Relaxed surfaces of Ba3Mo3Rb2Re2O20 (I41/a)

Miller indices refer to the conventional cell with roughly a = 5.7 Å, c = 65.0 Å. A slab's termination, or an adsorbate's site, needn't be the most stable one. Unless it was free, the lattice is the bulk crystal's, which may come from another functional.

A (118) slab (18 Ba, 18 Mo, 120 O, 12 Rb and 12 Re atoms), relaxed in r2SCAN with the first 82 atoms held:
180
Lattice="8.0108 0 0 4.0054 36.1501 0 0 0 28.8665" pbc="T T F"
O 2.613 5.162 12.096
O 5.333 12.287 12.096
Re 4.005 13.393 12.099
Rb 8.011 13.364 12.084
O 3.646 28.755 12.311
O 6.496 30.279 12.264
Mo 2.003 9.5 12.408
Ba 6.008 9.557 12.436
O 8.621 10.569 12.535
O 3.44 17.929 12.465
O 9.692 15.667 12.592
O 5.398 4.843 12.741
O 8.332 35.896 12.684
Ba 8.011 5.855 12.84
O 6.573 33.633 12.811
Mo 4.005 5.913 12.868
O 3.518 21.283 13.012
O 6.368 22.807 12.965
Re 2.003 2.019 13.177
Rb 6.008 2.048 13.192
O 0.675 3.125 13.18
O 3.395 10.25 13.18
O 1.619 7.997 13.296
O 6.548 26.003 13.436
O 8.37 28.214 13.404
O 9.448 33.349 13.386
Ba 4.005 34.375 13.536
Mo 8.011 34.375 13.536
O 6.329 15.166 13.605
O 3.521 13.675 13.735
O 1.518 0.547 13.947
Re 6.008 30.581 13.894
Rb 10.014 30.552 13.879
O 4.666 31.672 13.893
O 3.33 2.693 14.055
O 6.669 18.544 14.105
O 9.473 25.663 14.124
O 8.499 20.685 14.223
Ba 4.005 26.744 14.231
Mo 8.011 26.687 14.203
O 6.392 7.518 14.265
O 3.622 6.119 14.602
Ba 10.014 23.043 14.635
O 5.52 29.102 14.644
Mo 6.008 23.1 14.664
O 4.546 24.125 14.742
O 6.683 10.944 14.812
O 7.35 31.243 14.762
O 8.495 13.09 14.919
O 9.353 18.115 14.973
Rb 4.005 19.236 14.987
Re 8.011 19.206 14.973
O 10.498 36.112 15.131
Ba 2.003 15.412 15.331
Mo 6.008 15.412 15.331
O 7.69 34.622 15.261
O 7.471 23.785 15.43
O 4.571 16.438 15.48
O 5.649 21.573 15.462
O 8.395 5.64 15.57
O 6.618 3.387 15.687
O 1.328 10.512 15.686
Rb 4.005 11.589 15.675
Re 8.011 11.618 15.689
O 7.651 26.98 15.901
O 10.501 28.504 15.854
Mo 6.008 7.724 15.998
Ba 2.003 7.782 16.027
O 4.616 8.794 16.126
O 7.446 16.154 16.056
O 5.687 13.891 16.182
O 1.393 3.068 16.331
O 4.327 34.121 16.275
Ba 4.005 4.08 16.431
O 10.579 31.858 16.401
Mo 8.011 4.137 16.459
O 7.523 19.508 16.603
O 2.362 21.032 16.556
Re 6.008 0.244 16.768
Rb 2.003 0.273 16.782
O 4.681 1.35 16.771
O 7.401 8.475 16.77
O 6.297 3.623 7.886
O 6.185 7.128 8.639
O 10.447 32.166 8.607
O 7.877 9.364 8.755
O 1.14 6.756 8.945
Ba 3.639 7.458 9.337
Mo 7.696 7.756 9.322
O 10.558 35.516 9.286
O 0.199 1.704 9.372
Re 5.808 3.856 9.498
Rb 1.683 3.951 9.484
O 4.4 4.884 9.489
O 10.402 24.368 9.495
O 5.501 35.302 9.702
O 10.664 27.898 9.819
O 4.517 30.059 9.921
Mo 8.003 0.091 9.998
O 2.36 16.797 10.077
Ba 8.052 36.079 10.078
O 5.287 2.335 10.172
Re 9.954 32.393 10.217
Rb 5.85 32.456 10.153
O 8.576 33.464 10.234
O 7.11 4.541 10.417
O 2.821 20.392 10.443
O 5.578 27.451 10.497
Mo 4.102 28.519 10.614
O 2.413 9.198 10.718
O 4.635 22.492 10.666
Ba 8.193 28.39 10.752
O 9.4 30.868 10.849
O 7.447 7.826 11.112
Mo 9.995 24.802 11.095
Ba 5.921 24.882 11.126
O 8.505 25.847 11.055
O 2.699 12.741 11.204
O 11.286 32.997 11.151
O 4.554 14.848 11.332
Rb 8.158 20.925 11.319
O 5.438 19.902 11.379
Re 4.099 21.018 11.394
O 2.492 1.751 11.538
Mo 1.987 17.176 11.706
O 7.707 0.18 11.753
O 8.476 18.142 11.759
Ba 5.878 17.209 11.881
O 9.546 23.315 11.948
O 3.459 25.499 11.874
O 4.388 7.402 11.953
O 5.625 6.235 16.914
O 4.473 26.472 16.919
O 10.56 24.288 16.993
Ba 8.141 32.578 16.985
O 2.307 13.457 17.113
O 5.543 31.645 17.108
Mo 4.021 32.612 17.16
O 7.521 11.886 17.328
Re 9.92 28.769 17.473
Rb 5.861 28.862 17.547
O 8.581 29.885 17.488
O 9.465 34.939 17.534
O 7.315 0.896 17.662
O 2.732 16.79 17.715
Ba 8.098 24.905 17.74
O 2.566 5.811 17.755
O 5.514 23.94 17.812
Mo 4.023 24.985 17.771
O 4.619 18.919 18.017
O 7.6 4.439 18.148
Ba 5.826 21.397 18.114
O 9.384 27.296 18.2
Mo 9.917 21.268 18.252
O 2.903 9.096 18.45
O 8.441 22.336 18.369
O 11.198 29.396 18.423
O 5.443 16.324 18.632
Re 4.065 17.394 18.649
O 4.726 11.302 18.694
Rb 8.169 17.331 18.714
Ba 5.967 13.709 18.789
O 11.659 32.99 18.79
Mo 2.011 13.546 18.869
O 9.502 19.728 18.945
O 3.355 21.889 19.047
O 8.518 14.485 19.164
O 5.613 8.753 19.378
Rb 8.33 9.686 19.382
Re 4.206 9.781 19.368
O 3.617 25.42 19.371
Mo 2.317 5.881 19.544
Ba 6.375 6.179 19.529
O 1.804 11.933 19.494
O 3.461 14.272 19.581
O 0.863 6.881 19.922
O 2.137 4.274 20.112
O 3.828 6.509 20.227
O 3.572 17.621 20.259
O 3.717 10.014 20.98

A (001) slab (6 Ba, 6 Mo, 40 O, 4 Rb and 4 Re atoms), relaxed in r2SCAN with the first 42 atoms held:
60
Lattice="5.6645 0 0 0 5.6645 0 0 0 46.9604" pbc="T T F"
Mo 0 0 12.185
Ba 2.832 2.832 12.185
O 1.243 0.789 13.171
O 4.421 4.875 13.171
O 4.373 2.226 14.449
O 1.292 3.439 14.449
Re 0 2.832 15.428
Rb 2.832 0 15.46
O 0.594 1.549 16.42
O 5.071 4.116 16.42
O 3.563 1.593 17.766
O 2.102 4.071 17.766
Ba 0 0 18.717
Mo 2.832 2.832 18.781
O 1.527 2.069 19.734
O 4.138 3.595 19.734
O 4.138 0.763 20.839
O 1.527 4.902 20.839
Mo 2.832 0 21.792
Ba 0 2.832 21.856
O 2.102 1.239 22.807
O 3.563 4.426 22.807
O 5.071 1.284 24.153
O 0.594 4.381 24.153
Re 0 0 25.146
Rb 2.832 2.832 25.113
O 1.292 0.607 26.124
O 4.373 5.058 26.124
O 4.421 2.043 27.402
O 1.243 3.622 27.402
Ba 2.832 0 28.388
Mo 0 2.832 28.388
O 0.789 1.589 29.374
O 4.875 4.076 29.374
O 3.439 1.541 30.652
O 2.226 4.124 30.652
Re 2.832 2.832 31.631
Rb 0 0 31.663
O 1.549 2.238 32.623
O 4.116 3.426 32.623
O 4.071 0.73 33.969
O 1.593 4.934 33.969
O 4.067 0.621 8.024
O 1.597 5.044 8.024
Rb 0 2.832 8.901
Re 2.832 0 9.044
O 2.166 1.307 9.983
O 3.498 4.358 9.983
O 4.87 1.241 11.195
O 0.794 4.423 11.195
Ba 0 2.832 34.91
Mo 2.832 0 34.986
O 2.059 1.311 35.929
O 3.605 4.353 35.929
O 4.836 1.301 37.002
O 0.828 4.363 37.002
Mo 0 0 37.93
Ba 2.832 2.832 38.032
O 1.194 0.795 38.935
O 4.471 4.87 38.935

A (105) slab (12 Ba, 12 Mo, 80 O, 8 Rb and 8 Re atoms), relaxed in r2SCAN with the first 54 atoms held:
120
Lattice="5.6645 0 0 -2.8323 35.365 0 0 0 25.024" pbc="T T F"
O 4.116 1.85 10.42
O -1.541 30.131 10.401
Mo 0 7.669 10.52
Re 2.832 0.703 10.566
Mo 2.832 14.847 10.566
Mo 0 22.025 10.611
Re 2.832 28.991 10.565
O 0.607 12.255 10.842
O 3.426 19.348 10.842
O 0.73 26.353 10.764
O -2.043 33.502 10.802
O 3.595 5.26 10.892
O 0.763 6.273 11.334
O 3.622 13.446 11.31
O 0.73 20.599 11.34
O 3.426 27.568 11.344
O 0.607 34.654 11.358
O 1.549 1.375 11.508
O 1.541 29.645 11.512
O 4.426 8.307 11.596
O 1.589 15.435 11.684
O -1.305 22.593 11.692
Rb 2.832 10.712 11.849
Ba 2.832 24.843 11.843
Ba 0 3.717 11.884
Rb 0 17.848 11.877
Ba 0 31.963 11.863
Ba 2.832 6.594 13.141
Rb 0 27.827 13.147
Ba 0 13.713 13.161
Ba 2.832 20.832 13.181
Rb 2.832 34.964 13.175
O 1.305 23.082 13.332
O -1.589 30.241 13.34
O 4.071 2.004 13.429
O 1.284 8.936 13.516
O 4.124 16.031 13.512
O 2.069 4.038 13.69
O -0.607 11.021 13.666
O 2.238 18.108 13.681
O -0.73 25.077 13.684
O 2.043 32.23 13.714
O 4.902 5.05 14.132
O 2.043 12.173 14.222
O 2.238 26.327 14.182
O -0.607 33.42 14.182
O -0.73 19.323 14.26
Mo 0 23.65 14.413
Mo 2.832 2.642 14.504
Re 0 9.608 14.458
Re 2.832 16.684 14.459
Mo 2.832 30.828 14.458
O 4.381 8.46 14.604
O 1.541 15.545 14.623
Rb -0.047 1.87 8.014
Rb -0.013 30.372 7.961
O 1.051 25.125 8.085
O -1.931 32.314 8.124
O 3.885 4.117 8.245
Ba 2.796 23.254 8.219
Ba 2.778 8.642 8.335
O 1.294 11.217 8.285
O 4.17 18.339 8.279
Ba -0.012 15.905 8.378
O -0.545 13.338 8.457
O 2.344 20.471 8.451
O -0.594 27.434 8.479
O 2.097 6.338 8.573
O 2.108 34.62 8.609
O 4.951 7.468 8.91
O 2.222 0.374 9.001
O 2.093 14.561 8.972
O -0.715 21.667 9.046
O 2.233 28.619 9.006
Re 0.035 11.895 9.246
O 1.578 17.897 9.245
Re 2.896 19.033 9.225
Mo -0.038 25.979 9.21
Mo 2.77 4.861 9.34
O 4.392 10.769 9.298
Mo 2.725 33.139 9.292
O -1.463 24.874 9.518
O 1.469 3.706 9.638
O 1.371 32.015 9.703
O 1.243 8.935 10.319
O 4.088 16.093 10.294
O 1.335 23.184 10.338
O 1.589 1.375 14.705
O -1.335 22.492 14.687
O 1.577 29.583 14.73
O 4.294 13.661 15.321
O 1.363 6.605 15.386
O 1.463 20.802 15.507
Mo 0.062 5.449 15.684
Mo 2.94 12.537 15.732
O 1.273 34.906 15.726
Mo 0.038 19.697 15.814
Re 2.768 26.642 15.799
O -1.578 27.778 15.779
Re -0.035 33.78 15.778
O 0.61 9.937 16.023
O 3.432 17.057 16.018
O 0.715 24.009 15.978
O 3.546 2.843 16.114
O -2.093 31.115 16.052
O 3.556 11.056 16.415
O 0.735 3.972 16.451
O 0.594 18.242 16.545
O 3.321 25.205 16.573
Ba 0.012 29.771 16.646
O 0.545 32.338 16.567
Ba 0.054 1.669 16.689
O 1.494 27.336 16.745
O -1.294 34.459 16.739
O 4.612 6.194 16.779
Ba 2.869 22.421 16.805
O 1.931 13.361 16.9
O -1.051 20.55 16.939
Rb 2.879 8.44 17.01
Rb 0.013 15.304 17.063

A (001) slab (6 Ba, 6 Mo, 40 O, 4 Rb and 4 Re atoms), relaxed in r2SCAN with the first 44 atoms held:
60
Lattice="5.6645 0 0 0 5.6645 0 0 0 47.0277" pbc="T T F"
Rb 2.832 0 12.211
Re 0 2.832 12.178
O 0.594 1.549 13.171
O 5.071 4.116 13.171
O 3.563 1.593 14.517
O 2.102 4.071 14.517
Ba 0 0 15.468
Mo 2.832 2.832 15.532
O 1.527 2.069 16.485
O 4.138 3.595 16.485
O 4.138 0.763 17.59
O 1.527 4.902 17.59
Mo 2.832 0 18.543
Ba 0 2.832 18.607
O 2.102 1.239 19.558
O 3.563 4.426 19.558
O 5.071 1.284 20.904
O 0.594 4.381 20.904
Re 0 0 21.896
Rb 2.832 2.832 21.864
O 1.292 0.607 22.875
O 4.373 5.058 22.875
O 4.421 2.043 24.153
O 1.243 3.622 24.153
Ba 2.832 0 25.139
Mo 0 2.832 25.139
O 0.789 1.589 26.125
O 4.875 4.076 26.125
O 3.439 1.541 27.403
O 2.226 4.124 27.403
Rb 0 0 28.414
Re 2.832 2.832 28.381
O 1.549 2.238 29.374
O 4.116 3.426 29.374
O 4.071 0.73 30.72
O 1.593 4.934 30.72
Mo 2.832 0 31.735
Ba 0 2.832 31.671
O 2.069 1.305 32.688
O 3.595 4.359 32.688
O 4.902 1.305 33.793
O 0.763 4.359 33.793
Mo 0 0 34.746
Ba 2.832 2.832 34.81
O 4.78 1.177 8.036
O 0.885 4.488 8.036
Mo 0 0 9.007
Ba 2.832 2.832 8.968
O 1.217 0.878 9.971
O 4.447 4.786 9.971
O 4.368 2.213 11.211
O 1.297 3.451 11.211
O 1.237 0.732 35.768
O 4.428 4.933 35.768
O 4.349 2.203 37.052
O 1.315 3.461 37.052
Re 0 2.832 38.002
Rb 2.832 0 38.087
O 0.596 1.578 39.014
O 5.068 4.086 39.014

A (116) slab (18 Ba, 18 Mo, 120 O, 12 Rb and 12 Re atoms), relaxed in r2SCAN with the first 116 atoms held:
180
Lattice="8.0108 0 0 0 34.5619 0 0 0 32.0179" pbc="T T F"
O 6.329 15.464 12.517
O 3.395 10.531 12.605
O 0.488 21.017 12.558
O 5.398 5.107 12.73
Ba 0 6.124 12.723
Mo 4.005 6.184 12.745
O 6.669 18.876 12.663
Ba 2.003 23.405 12.723
Mo 6.008 23.465 12.745
O 4.546 24.492 12.717
O 1.619 8.302 12.954
O 4.327 0.032 13.203
O 0.675 3.444 13.345
O 7.471 24.226 13.437
O 2.49 28.964 13.368
Re 2.003 2.344 13.457
Rb 6.008 2.374 13.469
Re 0 19.625 13.457
Rb 4.005 19.655 13.469
O 1.342 18.539 13.571
O 7.651 27.453 13.573
O 2.568 32.357 13.564
O 5.649 22.029 13.698
O 6.392 7.926 13.967
O 0.484 13.536 14.04
O 6.683 11.391 14.156
Ba 2.003 15.888 14.208
Mo 6.008 15.888 14.208
O 4.571 16.924 14.249
O 5.443 32.133 14.166
Ba 0 33.169 14.208
Mo 4.005 33.169 14.208
O 3.33 3.105 14.26
O 1.518 0.96 14.376
O 3.622 6.57 14.448
O 4.365 27.028 14.717
O 2.362 21.605 14.842
O 0.66 30.519 14.844
Rb 4.005 12.121 14.947
O 7.446 16.701 14.852
Rb 6.008 29.402 14.947
Re 0 12.152 14.958
O 7.523 20.094 15.047
O 2.543 24.832 14.979
Re 2.003 29.433 14.958
O 1.328 11.052 15.07
O 5.687 14.464 15.213
O 0.384 6.194 15.461
O 6.492 0.501 15.614
Mo 6.008 8.311 15.67
Ba 2.003 8.371 15.692
O 4.616 9.388 15.686
O 5.468 24.565 15.698
Mo 4.005 25.592 15.67
Ba 0 25.652 15.692
O 6.618 3.965 15.811
O 3.345 30.182 15.752
O 1.515 28.041 15.858
O 3.684 33.594 15.898
O 2.324 14.071 16.273
O 4.493 19.625 16.313
O 7.401 9.138 16.36
O 2.663 17.483 16.419
O 1.393 3.715 16.485
Ba 4.005 4.732 16.479
Mo 0 4.792 16.501
Ba 6.008 22.013 16.479
Mo 2.003 22.073 16.501
O 0.54 23.1 16.473
O 7.526 12.603 16.557
O 5.624 6.909 16.71
O 0.321 33.201 16.958
O 4.681 2.052 17.101
O 6.496 27.571 17.124
Rb 2.003 0.982 17.224
Re 6.008 0.951 17.213
Re 4.005 18.232 17.213
Rb 0 18.263 17.224
O 3.465 22.833 17.192
O 5.348 17.147 17.327
O 3.646 26.06 17.329
O 6.573 30.964 17.319
O 1.643 20.637 17.454
O 2.386 6.534 17.723
O 4.49 12.143 17.795
O 2.678 9.998 17.911
O 1.437 30.741 17.922
O 7.336 1.713 18.015
Mo 2.003 14.496 17.963
Ba 6.008 14.496 17.963
O 0.565 15.532 18.005
Mo 0 31.777 17.963
Ba 4.005 31.777 17.963
O 5.524 34.129 18.131
O 7.627 5.177 18.203
O 0.36 25.636 18.473
O 3.44 15.309 18.607
O 6.368 20.213 18.598
O 4.666 29.126 18.6
Rb 0 10.729 18.702
Re 4.005 10.759 18.714
O 6.548 23.44 18.734
Rb 2.003 28.01 18.702
Re 6.008 28.04 18.714
O 5.333 9.659 18.826
O 3.518 18.702 18.803
O 1.682 13.072 18.968
Mo 2.003 6.919 19.426
Ba 6.008 6.979 19.448
O 0.61 7.996 19.441
Mo 0 24.2 19.426
Ba 4.005 24.26 19.448
O 1.462 23.173 19.454
O 7.35 28.789 19.508
O 5.52 26.648 19.613
O 7.69 32.201 19.654
O 6.309 3.383 8.03
O 7.871 9.157 8.289
O 6.163 6.938 8.452
O 1.116 6.599 8.814
Ba 3.619 7.348 9.117
Mo 7.674 7.643 9.059
O 4.394 4.79 9.484
O 6.444 30.458 9.544
Re 5.806 3.778 9.606
Rb 1.671 3.872 9.565
O 0.204 1.615 9.701
O 6.545 33.849 9.874
O 2.392 9.249 10.265
O 1.488 33.674 10.31
O 5.288 2.331 10.431
Mo 7.998 0.083 10.5
O 7.102 4.554 10.461
Ba 4.037 34.501 10.59
O 7.418 7.93 10.829
Rb 1.836 30.89 11.048
O 4.561 31.919 11.016
O 0.565 28.436 11.062
Re 5.944 30.861 11.117
O 6.347 22.943 11.15
O 6.653 26.336 11.193
O 4.408 7.582 11.711
O 2.493 1.909 11.855
Mo 1.982 9.715 11.917
O 0.561 10.749 11.942
O 1.576 25.904 11.926
Mo 0.106 26.997 11.923
O 5.398 29.41 11.909
O 2.62 5.389 11.993
O 7.279 31.559 11.981
Ba 6.034 9.766 12.058
Ba 4.174 26.954 12.065
O 7.707 0.368 12.236
O 6.256 12.702 19.934
O 3.51 7.642 20.11
Ba 1.825 20.701 20.103
O 6.714 16.096 20.2
O 1.698 5.48 20.307
O 3.484 11.184 20.309
O 0.641 18.209 20.275
Mo 5.89 20.642 20.251
O 4.428 21.744 20.253
O 7.354 21.29 20.995
O 7.671 24.72 21.022
Rb 4.136 16.702 21.144
Re 0.041 16.78 21.068
O 5.426 19.188 21.088
O 1.379 15.669 21.203
Ba 1.835 13.053 21.596
O 6.607 8.43 21.682
O 0.578 10.627 21.717
Mo 5.906 12.868 21.677
O 4.412 13.842 21.896
O 5.67 11.282 22.369
O 7.345 13.621 22.38
Rb 3.924 9.108 22.468
Re 7.921 9.223 22.533
O 7.541 17.199 22.634
O 1.21 8.115 22.711
O 7.42 9.627 24.111

A (116) slab (30 Ba, 30 Mo, 200 O, 20 Rb and 20 Re atoms), relaxed in r2SCAN with the first 120 atoms held:
300
Lattice="8.0108 0 0 0 34.5619 0 0 0 39.529" pbc="T T F"
O 2.324 14.071 16.273
O 4.493 19.625 16.313
O 7.401 9.138 16.36
O 2.663 17.483 16.419
O 1.393 3.715 16.485
Ba 4.005 4.732 16.479
Mo 0 4.792 16.501
Ba 6.008 22.013 16.479
Mo 2.003 22.073 16.501
O 0.54 23.1 16.473
O 7.526 12.603 16.557
O 5.624 6.909 16.71
O 0.321 33.201 16.958
O 4.681 2.052 17.101
O 6.496 27.571 17.124
Rb 2.003 0.982 17.224
Re 6.008 0.951 17.213
Re 4.005 18.232 17.213
Rb 0 18.263 17.224
O 3.465 22.833 17.192
O 5.348 17.147 17.327
O 3.646 26.06 17.329
O 6.573 30.964 17.319
O 1.643 20.637 17.454
O 2.386 6.534 17.723
O 4.49 12.143 17.795
O 2.678 9.998 17.911
O 1.437 30.741 17.922
O 7.336 1.713 18.015
Mo 2.003 14.496 17.963
Ba 6.008 14.496 17.963
O 0.565 15.532 18.005
Mo 0 31.777 17.963
Ba 4.005 31.777 17.963
O 5.524 34.129 18.131
O 7.627 5.177 18.203
O 0.36 25.636 18.473
O 3.44 15.309 18.607
O 6.368 20.213 18.598
O 4.666 29.126 18.6
Rb 0 10.729 18.702
Re 4.005 10.759 18.714
O 6.548 23.44 18.734
Rb 2.003 28.01 18.702
Re 6.008 28.04 18.714
O 5.333 9.659 18.826
O 3.518 18.702 18.803
O 1.682 13.072 18.968
O 4.389 4.801 19.217
Mo 2.003 6.919 19.426
Ba 6.008 6.979 19.448
O 0.61 7.996 19.441
Mo 0 24.2 19.426
Ba 4.005 24.26 19.448
O 2.487 33.67 19.37
O 1.462 23.173 19.454
O 7.35 28.789 19.508
O 2.613 2.572 19.566
O 5.52 26.648 19.613
O 7.69 32.201 19.654
O 6.329 12.679 20.028
O 3.395 7.746 20.116
O 0.488 18.232 20.069
O 5.398 2.322 20.241
Ba 0 3.339 20.234
O 6.669 16.091 20.174
Ba 2.003 20.62 20.234
O 4.546 21.707 20.228
Mo 4.005 3.399 20.256
O 3.521 11.21 20.312
Mo 6.008 20.68 20.256
O 1.619 5.517 20.465
O 4.327 31.808 20.714
O 0.675 0.659 20.856
O 7.471 21.44 20.948
O 2.49 26.179 20.879
Re 0 16.84 20.968
Rb 4.005 16.87 20.98
Re 2.003 34.121 20.968
Rb 6.008 34.151 20.98
O 1.342 15.754 21.082
O 7.651 24.668 21.084
O 2.568 29.571 21.075
O 5.649 19.244 21.209
O 6.392 5.141 21.479
O 0.484 10.751 21.551
O 6.683 8.606 21.667
Ba 2.003 13.103 21.719
Mo 6.008 13.103 21.719
O 5.443 29.348 21.677
Ba 0 30.384 21.719
Mo 4.005 30.384 21.719
O 3.33 0.32 21.771
O 4.571 14.139 21.76
O 1.518 32.737 21.887
O 3.622 3.784 21.959
O 4.365 24.243 22.228
O 7.446 13.916 22.363
O 2.362 18.82 22.353
O 0.66 27.733 22.355
Rb 4.005 9.336 22.458
Re 0 9.367 22.469
O 2.543 22.047 22.49
Re 2.003 26.648 22.469
Rb 6.008 26.617 22.458
O 1.328 8.266 22.581
O 7.523 17.309 22.558
O 5.687 11.679 22.724
O 0.384 3.409 22.972
O 6.492 32.277 23.125
Mo 6.008 5.526 23.181
Ba 2.003 5.586 23.203
O 4.616 6.603 23.197
O 5.468 21.78 23.21
Mo 4.005 22.807 23.181
Ba 0 22.867 23.203
O 6.618 1.18 23.322
O 3.345 27.397 23.264
O 1.515 25.255 23.369
O 3.684 30.809 23.409
O 6.349 3.38 8.006
O 7.816 9.19 8.322
O 6.104 6.97 8.481
O 1.055 6.615 8.798
Mo 7.625 7.665 9.074
Ba 3.563 7.319 9.172
O 4.363 4.742 9.411
Rb 1.615 3.874 9.521
O 6.566 30.448 9.517
Re 5.783 3.747 9.568
O 0.172 1.61 9.723
O 6.557 33.818 9.892
O 2.348 9.242 10.315
O 1.501 33.675 10.284
O 5.261 2.288 10.367
Mo 8.006 0.066 10.508
O 7.037 4.531 10.476
Ba 4.047 34.448 10.629
O 7.397 7.931 10.851
Rb 1.861 30.9 11.014
O 4.6 31.844 10.953
O 0.559 28.489 11.108
Re 6.006 30.819 11.078
O 6.503 22.819 11.244
O 6.703 26.342 11.321
O 4.395 7.627 11.741
O 2.515 1.9 11.823
O 5.474 29.351 11.848
O 2.563 5.47 11.901
O 1.628 25.945 11.888
Mo 2.006 9.718 11.976
O 0.591 10.757 12.027
Mo 0.175 27.036 11.979
O 7.29 31.543 11.997
Ba 6.041 9.796 12.068
Ba 4.208 26.902 12.056
O 7.733 0.333 12.251
O 6.844 18.983 12.525
O 0.742 21.019 12.504
O 3.444 10.557 12.6
O 4.531 24.399 12.611
O 5.302 5.114 12.73
Ba 7.952 6.131 12.717
Mo 3.936 6.214 12.734
O 6.185 15.125 12.676
Mo 6.041 23.4 12.782
Ba 1.941 23.461 12.814
O 1.638 8.299 13.018
O 4.374 0.032 13.238
O 0.68 3.441 13.291
O 2.643 28.944 13.324
Re 2.018 2.352 13.418
Rb 6.023 2.397 13.373
Rb 4.168 19.568 13.383
Re 0.149 19.657 13.389
O 1.445 18.494 13.489
O 7.49 24.193 13.517
O 2.591 32.379 13.469
O 7.858 27.455 13.676
O 5.603 21.995 13.769
O 6.365 7.947 13.978
O 0.518 13.535 14.066
O 4.401 16.83 14.112
O 3.334 3.149 14.207
O 6.645 11.423 14.171
Mo 5.884 15.817 14.216
O 5.429 32.119 14.198
Ba 0.007 33.142 14.222
Mo 3.999 33.156 14.215
O 1.569 0.973 14.36
O 3.536 6.532 14.446
Ba 1.835 15.924 14.355
O 4.448 26.996 14.706
O 7.356 16.691 14.778
O 2.392 21.617 14.844
O 0.726 30.457 14.765
Rb 3.972 12.142 14.908
Re 2.091 29.401 14.899
Rb 6.068 29.414 14.863
Re 8.007 12.153 14.954
O 7.626 20.116 14.975
O 2.558 24.842 14.972
O 1.309 11.036 15.077
O 5.534 14.489 15.358
O 0.368 6.198 15.465
O 6.483 0.5 15.612
Mo 5.998 8.323 15.687
Ba 1.988 8.367 15.701
O 4.61 9.405 15.708
O 5.461 24.544 15.723
Mo 4.021 25.585 15.682
Ba 0.005 25.674 15.717
O 3.39 30.213 15.704
O 6.622 3.962 15.802
O 1.661 28.014 15.837
O 3.617 33.553 15.897
O 2.364 11.341 23.802
O 4.347 16.866 23.843
Ba 4.03 1.938 23.882
O 7.394 6.317 23.944
O 1.438 0.939 24.016
Mo 0.016 1.998 24.011
O 2.628 14.661 23.973
Ba 6.003 19.203 23.966
Mo 1.988 19.292 24.001
O 0.548 20.333 23.961
O 7.537 9.812 24.072
O 5.619 4.126 24.206
O 0.488 30.378 24.328
O 4.583 33.821 24.606
O 3.451 20.034 24.71
O 6.392 24.753 24.707
Re 5.921 32.714 24.712
Re 3.927 15.474 24.779
Rb 7.962 15.47 24.815
O 3.616 23.259 24.839
Rb 1.861 32.803 24.839
O 5.299 14.426 24.906
O 6.657 28.181 24.885
O 1.56 17.881 24.975
O 2.697 3.836 25.147
O 4.398 9.447 25.293
Ba 4.165 28.946 25.319
O 2.781 7.18 25.432
Ba 6.021 11.746 25.466
Mo 2.023 11.752 25.489
O 0.595 12.793 25.522
Mo 0.121 29.045 25.458
O 7.632 2.498 25.647
O 1.599 28.025 25.564
O 5.42 31.334 25.628
O 7.197 33.472 25.562
O 0.41 22.871 25.914
O 6.161 17.411 26.003
Re 4.061 8.027 26.222
O 3.444 12.535 26.2
O 6.529 20.674 26.171
O 4.562 26.372 26.194
O 5.464 7.02 26.303
Rb 0.131 7.957 26.322
Re 5.858 25.209 26.294
Rb 1.84 25.299 26.3
O 3.373 15.928 26.354
O 1.646 10.325 26.483
Ba 6.447 4.469 26.815
Mo 2.383 4.136 26.896
Ba 4.067 21.403 26.871
Mo 7.981 21.467 26.901
O 7.824 29.724 27.001
O 0.954 5.205 27.065
O 1.477 20.462 27.072
O 5.266 23.846 27.178
O 7.173 25.884 27.157
O 6.248 9.924 27.404
O 3.872 4.843 27.598
Ba 1.798 17.955 27.625
O 2.117 2.628 27.66
O 6.723 13.303 27.714
Mo 5.828 17.813 27.703
O 3.52 8.413 27.822
O 0.566 15.477 27.838
O 4.379 18.91 27.799
O 7.312 18.495 28.37
O 7.524 22.048 28.441
Re 0.009 14.023 28.616
O 5.441 16.351 28.56
Rb 4.142 13.921 28.692
O 1.389 12.966 28.763
Ba 1.924 10.344 29.1
O 6.857 5.707 29.238
Mo 5.965 10.125 29.158
O 0.757 7.917 29.333
O 4.476 11.097 29.413
O 7.416 10.897 29.811
O 5.765 8.551 29.879
Rb 4.138 6.302 29.985
Re 0.108 6.506 30.149
O 7.465 14.411 30.176
O 1.422 5.423 30.385
O 7.533 6.915 31.696
